Relaxed point defects in MgHfNa2Te4 (P2/m)

Each is one defect in a periodic cell, named by the atoms that it adds and removes. Nearby atoms may have rearranged, and its site needn't be the most stable one. Unless it was free, the lattice is the bulk crystal's, which may come from another functional.

Hf in place of one Te atom (Hf7Mg6Na12Te23, charge +2), relaxed in r2SCAN+rVV10:
48
Lattice="7.3285 -8.387 0.0114 2.4279 8.387 -7.3777 4.9005 8.387 7.3891" pbc="T T T"
Mg 9.702 0.045 -7.313
Te 3.628 6.376 -5.685
Te 7.23 4.207 -5.607
Te 10.824 2.077 -5.466
Na 5.376 8.355 -4.028
Na 8.432 -2.069 -3.726
Na 4.722 4.343 -3.746
Na 8.619 6.291 -3.739
Na 8.455 2.068 -3.552
Na 4.996 12.534 -3.529
Te 10.195 -0.061 -1.857
Te 5.903 2.294 -1.874
Te 2.362 4.382 -1.681
Te 9.83 4.153 -1.587
Te 6.15 6.265 -1.6
Te 9.794 8.356 -1.583
Te 6.096 10.424 -1.572
Te 13.398 6.294 -1.498
Te 5.989 -1.909 -1.409
Te 2.668 0.097 -1.389
Mg 8.139 -0.539 -0.167
Hf 11.064 2.047 -0.046
Mg 7.352 4.168 -0.006
Hf 3.835 6.278 0.015
Mg 7.245 -4.164 0.142
Hf 10.979 6.257 0.086
Mg 7.337 8.344 0.131
Hf 10.945 10.452 0.052
Mg 7.32 12.574 0.059
Hf 3.546 -2.204 0.159
Hf 5.47 0.643 0.206
Hf 3.135 2.436 0.169
Te 8.187 1.789 1.438
Te 4.893 4.087 1.673
Te 12.076 4.095 1.725
Te 8.569 6.211 1.696
Te 4.782 8.393 1.73
Te 12.116 8.4 1.72
Te 8.555 10.496 1.659
Te 8.762 -2.288 1.797
Na 9.696 4.117 3.728
Na 9.684 8.382 3.661
Na 9.731 0.002 3.783
Na 6.115 2.072 3.805
Na 6.127 6.337 3.801
Na 6.154 10.437 3.812
Te 10.955 2.148 5.846
Te 7.39 4.203 5.775

Hf in place of one Te atom (Hf7Mg6Na12Te23, charge +4), loosely relaxed in r2SCAN+rVV10:
48
Lattice="7.3285 -8.387 0.0114 2.4279 8.387 -7.3777 4.9005 8.387 7.3891" pbc="T T T"
Te 3.687 6.826 -5.831
Te 7.102 4.324 -5.582
Na 8.731 2.038 -3.9
Na 4.847 12.398 -3.698
Na 8.5 -2.14 -3.592
Na 4.682 4.242 -3.626
Na 8.465 6.344 -3.539
Na 5.036 8.187 -3.4
Te 6.455 2.035 -1.962
Te 13.215 6.076 -1.758
Te 9.825 4.121 -1.663
Te 6.01 -1.915 -1.606
Te 9.847 -0.073 -1.587
Te 9.837 8.453 -1.571
Te 6.035 10.376 -1.567
Te 5.954 6.076 -1.466
Te 2.344 3.939 -1.256
Hf 4.547 2.635 -0.159
Mg 14.045 7.981 -0.131
Mg 7.223 12.53 -0.086
Hf 3.645 -2.125 -0.041
Mg 7.436 0.021 0.037
Mg 7.532 4.173 0.045
Hf 10.858 6.25 0.036
Mg 7.015 -3.793 0.123
Hf 1.933 1.223 0.094
Hf 10.961 2.105 0.077
Mg 7.277 8.357 0.083
Hf 3.644 6.397 0.189
Hf 10.872 10.482 0.204
Te 4.431 0.33 1.47
Te 8.574 2.067 1.704
Te 12.158 4.21 1.678
Te 8.547 6.29 1.666
Te 8.501 10.594 1.711
Te 8.528 -2.139 1.796
Te 12.059 8.318 1.757
Te 4.81 8.419 1.771
Te 4.885 4.337 1.929
Na 9.78 8.47 3.583
Na 6.023 10.542 3.722
Na 9.786 0.052 3.814
Na 6.088 2.075 3.756
Na 9.809 4.226 3.754
Na 6.012 6.218 3.783
Te 7.438 8.191 5.338
Te 7.425 4.156 5.798
Te 11.234 2.147 6.23

Hf in place of one Na atom (Hf7Mg6Na11Te24, charge +3), loosely relaxed in r2SCAN+rVV10:
48
Lattice="7.3285 -8.387 0.0114 2.4279 8.387 -7.3777 4.9005 8.387 7.3891" pbc="T T T"
Mg 9.692 0.044 -7.295
Te 7.249 4.192 -5.636
Te 3.738 6.407 -5.511
Na 8.407 -2.229 -3.662
Na 4.77 4.024 -3.674
Na 8.682 6.288 -3.716
Hf 4.881 8.393 -3.689
Na 8.412 2.099 -3.648
Te 5.982 6.334 -1.895
Te 6.021 10.367 -1.868
Te 9.892 -0.03 -1.849
Te 9.841 4.197 -1.727
Te 9.864 8.425 -1.69
Te 6.006 -2.017 -1.561
Te 2.403 4.117 -1.572
Te 2.444 0.012 -1.489
Te 6.045 2.07 -1.535
Te 13.466 6.299 -1.531
Hf 10.962 6.313 -0.05
Mg 7.398 8.354 -0.068
Mg 7.222 -4.126 0.025
Mg 7.331 0.001 0.007
Hf 3.664 2.127 0.033
Hf 10.971 2.119 -0.043
Mg 7.441 4.13 -0.006
Hf 3.667 6.266 -0.026
Mg 7.329 12.576 0.001
Hf 3.696 -2.116 0.052
Hf 11.027 10.466 0.078
Te 4.891 8.379 1.495
Te 8.619 -2.062 1.552
Te 8.661 2.019 1.572
Te 12.186 4.137 1.559
Te 4.927 4.278 1.579
Te 8.583 6.256 1.573
Te 8.529 10.481 1.559
Te 12.123 8.357 1.717
Te 4.769 0.032 1.86
Te 1.357 2.06 1.896
Na 9.898 -0.018 3.698
Na 6.254 2.23 3.675
Na 9.783 4.194 3.704
Na 2.555 4.374 3.678
Na 6.148 6.359 3.711
Na 9.66 8.413 3.707
Na 6.09 10.433 3.683
Te 10.973 2.138 5.833
Te 7.377 4.252 5.841

Hf in place of one Mg atom (Hf7Mg5Na12Te24, charge +2), loosely relaxed in r2SCAN+rVV10:
48
Lattice="7.3285 -8.387 0.0114 2.4279 8.387 -7.3777 4.9005 8.387 7.3891" pbc="T T T"
Te 3.674 6.299 -5.773
Te 7.257 4.191 -5.714
Na 8.539 6.301 -3.67
Na 4.878 12.582 -3.681
Na 8.534 -2.117 -3.639
Na 8.523 2.118 -3.623
Na 4.88 4.203 -3.649
Na 4.91 8.369 -3.631
Te 6.041 -2.081 -1.655
Te 2.439 -0.007 -1.641
Te 9.822 0 -1.642
Te 6.038 2.06 -1.634
Te 2.465 4.18 -1.636
Te 9.849 4.207 -1.645
Te 6.071 6.264 -1.59
Te 13.417 6.334 -1.599
Te 9.855 8.388 -1.637
Te 6.075 10.491 -1.624
Mg 7.323 -4.141 0.026
Hf 3.746 -2.117 -0.004
Hf 0.002 0.001 -0.001
Mg 7.336 -0.01 0.04
Hf 3.731 2.131 -0.013
Hf 11.01 2.077 0.025
Mg 7.329 4.192 0.012
Hf 10.93 6.248 0.026
Hf 3.651 6.305 -0.006
Mg 7.327 8.398 -0.021
Hf 10.916 10.5 0.018
Mg 7.337 12.53 -0.011
Te 8.583 -2.106 1.644
Te 1.24 2.056 1.623
Te 8.589 2.122 1.611
Te 8.624 6.326 1.647
Te 4.808 -0.005 1.659
Te 4.807 4.179 1.668
Te 12.194 4.208 1.651
Te 4.841 8.384 1.661
Te 12.216 8.394 1.652
Te 8.624 10.472 1.665
Na 9.755 0.015 3.649
Na 6.135 6.255 3.648
Na 6.121 2.085 3.695
Na 9.782 4.188 3.662
Na 9.776 8.391 3.698
Na 6.13 10.509 3.652
Te 7.409 4.19 5.734
Te 10.984 2.089 5.79

Mg in place of one Hf atom (Hf11Mg13Na24Te48, charge -2), relaxed in r2SCAN+rVV10:
96
Lattice="9.7564 -8.387 -7.3663 9.7564 8.387 -7.3663 2.4726 0 14.7668" pbc="T T T"
Te 12.225 -4.124 -9.054
Te 15.831 -2.066 -8.995
Te 12.253 0.013 -8.999
Te 19.591 0.002 -8.996
Te 15.829 2.099 -8.993
Te 12.249 4.184 -9.003
Mg 9.833 -4.222 -7.353
Hf 13.423 -2.173 -7.361
Mg 9.775 0 -7.369
Mg 17.066 0 -7.354
Hf 13.421 2.098 -7.361
Mg 9.776 4.196 -7.369
Te 10.958 -6.287 -5.723
Te 14.626 -4.128 -5.671
Te 11.017 -2.065 -5.729
Te 14.591 0.014 -5.719
Te 11.013 2.099 -5.73
Te 14.592 4.184 -5.721
Te 11.015 6.262 -5.73
Na 8.562 -6.287 -3.704
Na 12.21 -4.223 -3.724
Na 8.547 -2.1 -3.682
Na 15.853 -2.08 -3.692
Na 12.227 0.004 -3.667
Na 19.534 -0.004 -3.678
Na 8.524 2.101 -3.65
Na 15.852 2.105 -3.693
Na 12.232 4.193 -3.671
Na 8.549 6.287 -3.68
Na 4.867 0.032 -3.631
Na 4.888 4.162 -3.642
Te 2.461 -0.064 -1.68
Te 13.392 -6.289 -1.593
Te 9.837 -4.192 -1.629
Te 6.072 -2.127 -1.629
Te 13.39 -2.107 -1.595
Te 9.837 -0.005 -1.62
Te 17.139 0.003 -1.637
Te 6.131 2.096 -1.632
Te 13.395 2.096 -1.585
Te 9.842 4.201 -1.621
Te 13.391 6.303 -1.598
Hf 10.999 -6.289 0.018
Mg 7.312 -4.191 0.012
Mg 14.654 -4.193 0.023
Hf 10.998 -2.099 0.033
Hf 18.316 -2.099 0.011
Hf 3.666 -2.021 0.003
Mg 0.073 0.032 0.017
Mg 7.256 0.03 -0.005
Mg 14.658 -0.007 0.023
Mg 3.666 2.099 0.004
Hf 10.975 2.097 0.031
Hf 18.34 2.097 0.016
Mg 7.257 4.164 -0.007
Mg 14.656 4.204 0.02
Hf 10.997 6.296 0.03
Te 8.599 -6.289 1.628
Te 8.606 -2.086 1.623
Te 15.923 -2.108 1.637
Te 15.92 2.1 1.629
Te 8.607 6.282 1.621
Te 12.167 -4.203 1.686
Te 4.868 -0.069 1.693
Te 12.177 0.001 1.683
Te 19.476 -0.006 1.664
Te 8.626 2.097 1.656
Te 12.181 4.195 1.676
Na 2.461 0.032 3.64
Na 6.07 2.09 3.635
Na 9.76 -4.187 3.703
Na 6.101 -2.107 3.669
Na 13.462 -2.082 3.738
Na 9.784 -0.004 3.722
Na 17.087 0.003 3.711
Na 13.464 2.102 3.738
Na 9.797 4.2 3.709
Na 17.083 4.193 3.715
Na 13.456 6.28 3.743
Na 13.484 -6.293 3.779
Te 7.378 -4.191 5.732
Te 7.388 0.01 5.732
Te 7.385 4.187 5.73
Te 10.931 -6.288 5.756
Te 10.952 -2.107 5.79
Te 10.959 2.098 5.783
Te 10.951 6.302 5.786
Hf 8.56 -2.092 7.383
Mg 4.902 0.002 7.387
Hf 8.558 2.099 7.392
Te 9.72 -4.186 9.032
Te 6.166 -2.083 9.006
Te 2.417 0.008 9.044
Te 9.722 0.002 9.041
Te 6.164 2.1 9.002
Te 9.728 4.195 9.038

One Na vacancy (Hf12Mg12Na23Te48, charge -1), relaxed in r2SCAN+rVV10:
95
Lattice="9.7564 -8.387 -7.3663 9.7564 8.387 -7.3663 2.4726 0 14.7668" pbc="T T T"
Na 14.674 0.032 -11.046
Te 12.258 -4.185 -9.023
Te 15.819 -2.09 -8.972
Te 12.261 0.004 -9.014
Te 19.56 0.026 -9.01
Te 15.817 2.099 -8.955
Te 12.258 4.192 -9.012
Mg 9.758 -8.374 -7.364
Mg 9.758 -4.207 -7.362
Hf 13.42 -2.095 -7.361
Mg 9.766 0.005 -7.364
Mg 17.082 0.015 -7.359
Hf 13.446 2.096 -7.366
Mg 9.764 4.191 -7.364
Te 11.025 -6.289 -5.767
Te 11.024 -2.102 -5.751
Te 11.024 6.298 -5.751
Te 14.582 -4.193 -5.709
Te 14.585 -0.007 -5.699
Te 11.021 2.098 -5.747
Te 14.583 4.199 -5.699
Na 4.913 -4.22 -3.679
Na 12.169 -4.223 -3.676
Na 8.528 -2.146 -3.676
Na 4.889 0.002 -3.691
Na 12.188 -0.001 -3.673
Na 19.537 -0.002 -3.674
Na 8.545 2.102 -3.679
Na 15.858 2.1 -3.657
Na 4.901 4.194 -3.684
Na 12.184 4.193 -3.673
Na 8.553 6.348 -3.677
Na 15.866 -2.11 -3.647
Te 2.5 -0.005 -1.657
Te 13.399 -6.288 -1.591
Te 9.807 -4.208 -1.64
Te 6.06 -2.1 -1.603
Te 13.381 -2.102 -1.603
Te 9.814 -0.004 -1.632
Te 17.152 0.006 -1.628
Te 6.065 2.097 -1.609
Te 13.377 2.098 -1.599
Te 9.815 4.202 -1.63
Te 13.38 6.297 -1.604
Hf 10.965 -6.285 -0.01
Mg 7.327 -4.203 0.009
Mg 14.661 -4.186 0.025
Hf 3.664 -2.095 0.007
Hf 10.974 -2.121 0.006
Hf 18.339 -2.067 0.039
Mg 7.321 0.006 0.01
Mg 14.652 -0.005 0.02
Hf 3.641 2.097 0.011
Hf 10.989 2.096 0.02
Mg 7.32 4.19 0.008
Mg 14.651 4.199 0.019
Hf 10.973 6.326 0.004
Hf 18.351 2.093 0.052
Te 8.588 -6.287 1.649
Te 8.588 -2.095 1.635
Te 15.933 -2.088 1.647
Te 8.599 2.098 1.632
Te 15.915 2.098 1.635
Te 8.583 6.294 1.633
Te 12.161 -4.197 1.667
Te 4.828 0.003 1.661
Te 12.158 0 1.663
Te 19.507 0.019 1.686
Te 12.154 4.198 1.661
Na 13.456 -6.282 3.699
Na 9.787 -4.189 3.706
Na 6.111 -2.101 3.718
Na 13.449 -2.097 3.694
Na 2.412 0.032 3.691
Na 9.78 0 3.712
Na 6.117 2.106 3.716
Na 13.441 2.104 3.698
Na 9.77 4.195 3.705
Na 13.443 6.28 3.693
Te 7.397 -4.2 5.739
Te 7.4 -0.002 5.749
Te 10.971 -6.292 5.759
Te 10.973 -2.099 5.779
Te 10.959 2.097 5.78
Te 7.398 4.196 5.751
Te 10.97 6.291 5.776
Hf 8.583 -2.128 7.405
Mg 4.906 -0.004 7.389
Hf 8.569 2.098 7.391
Te 6.174 -2.102 9.013
Te 2.409 0.009 9.034
Te 9.742 -0.005 9.042
Te 6.18 2.098 9.007
Te 9.746 4.202 9.044
Te 9.75 -4.215 9.054

Na in place of one Mg atom (Hf12Mg11Na25Te48, charge -1), relaxed in r2SCAN+rVV10:
96
Lattice="9.7564 -8.387 -7.3663 9.7564 8.387 -7.3663 2.4726 0 14.7668" pbc="T T T"
Te 12.253 -4.192 -9.012
Te 15.814 -2.087 -8.988
Te 12.252 -0.003 -9.001
Te 19.58 -0.004 -9.002
Te 15.812 2.082 -8.987
Te 12.251 4.188 -9.012
Hf 13.431 -2.1 -7.353
Mg 9.757 -0.002 -7.367
Mg 17.081 -0.003 -7.365
Hf 13.429 2.095 -7.353
Mg 9.756 4.205 -7.366
Te 11.026 -2.091 -5.751
Te 11.027 2.089 -5.752
Te 11.084 -6.195 -5.669
Te 14.62 -4.185 -5.715
Te 14.596 -0.002 -5.703
Te 14.621 4.178 -5.718
Te 11.086 6.191 -5.667
Na 8.543 -6.314 -3.7
Na 4.884 -4.194 -3.684
Na 12.242 -4.149 -3.655
Na 8.52 -2.091 -3.673
Na 15.878 -2.105 -3.663
Na 4.929 -0.001 -3.673
Na 12.199 -0.001 -3.669
Na 8.519 2.088 -3.674
Na 15.88 2.1 -3.659
Na 12.252 4.14 -3.658
Na 4.886 4.193 -3.684
Na 8.549 6.293 -3.703
Na 19.548 -0.002 -3.64
Te 2.583 0.001 -1.677
Te 13.387 -6.3 -1.597
Te 9.831 -4.198 -1.641
Te 6.063 -2.122 -1.589
Te 13.39 -2.083 -1.592
Te 9.818 -0.001 -1.63
Te 17.144 -0.002 -1.637
Te 6.063 2.118 -1.589
Te 13.39 2.078 -1.589
Te 9.834 4.192 -1.639
Te 13.389 6.296 -1.598
Hf 10.992 -6.291 0.016
Mg 7.329 -4.202 0.002
Mg 14.655 -4.202 0.029
Hf 3.617 -2.091 0.033
Hf 10.993 -2.101 0.014
Hf 18.366 -2.09 -0.004
Na 0.001 -0.001 0
Mg 7.305 -0.001 -0.019
Hf 3.617 2.084 0.035
Hf 10.993 2.096 0.018
Hf 18.369 2.084 -0.002
Mg 7.329 4.199 0.002
Mg 14.656 4.199 0.031
Hf 10.993 6.286 0.016
Mg 14.681 -0.002 0.051
Te 8.597 -6.299 1.629
Te 8.596 -2.08 1.62
Te 15.922 -2.123 1.621
Te 8.595 2.081 1.622
Te 15.924 2.12 1.622
Te 8.598 6.297 1.63
Te 12.15 -4.197 1.671
Te 4.84 -0.005 1.668
Te 12.168 -0.004 1.662
Te 19.402 -0.006 1.708
Te 12.153 4.192 1.673
Na 13.445 -6.301 3.732
Na 9.733 -4.142 3.691
Na 6.109 -2.108 3.689
Na 13.461 -2.097 3.703
Na 2.437 0 3.674
Na 9.785 0 3.694
Na 17.056 -0.002 3.705
Na 6.1 2.095 3.694
Na 13.467 2.086 3.706
Na 9.74 4.144 3.689
Na 13.435 6.302 3.739
Te 10.9 -6.195 5.698
Te 7.365 -4.185 5.75
Te 7.39 -0.004 5.734
Te 7.363 4.177 5.748
Te 10.902 6.191 5.702
Te 10.958 -2.09 5.784
Te 10.959 2.087 5.783
Mg 12.23 -4.208 7.397
Hf 8.554 -2.1 7.387
Mg 4.905 -0.001 7.398
Hf 8.555 2.095 7.383
Te 9.736 -4.194 9.045
Te 6.173 -2.086 9.022
Te 2.406 -0.002 9.037
Te 9.733 -0.003 9.033
Te 6.174 2.085 9.019
Te 9.734 4.188 9.042
